Relaxed crystal structures

Ag24P36H (C2/m), relaxed in r2SCAN:
{"group": "C2/m", "cell": {"a": 18.096, "b": 14.791, "c": 9.419, "beta": 110.3}, "sites": [["H", "2a", 0, 0, 0], ["Ag", "4e", 0.25, 0.25, 0], ["Ag", "4f", 0.25, 0.25, 0.5], ["Ag", "8j", 0.0849, 0.2488, 0.0002], ["Ag", "8j", 0.083, 0.2499, 0.4973], ["Ag", "8j", 0.1662, 0.1015, 0.2488], ["Ag", "8j", 0.4991, 0.1008, 0.2472], ["Ag", "8j", 0.8326, 0.1053, 0.2692], ["P", "4i", 0.0848, 0, 0.9745], ["P", "4i", 0.3935, 0, 0.9893], ["P", "4i", 0.7266, 0, 0.9883], ["P", "4i", 0.0597, 0, 0.4856], ["P", "4i", 0.3956, 0, 0.4851], ["P", "4i", 0.7233, 0, 0.4904], ["P", "8j", 0.0631, 0.1217, 0.8332], ["P", "8j", 0.3919, 0.1186, 0.8442], ["P", "8j", 0.7227, 0.1187, 0.8417], ["P", "8j", 0.0551, 0.118, 0.3386], ["P", "8j", 0.3911, 0.1196, 0.3414], ["P", "8j", 0.7193, 0.118, 0.3454]]}
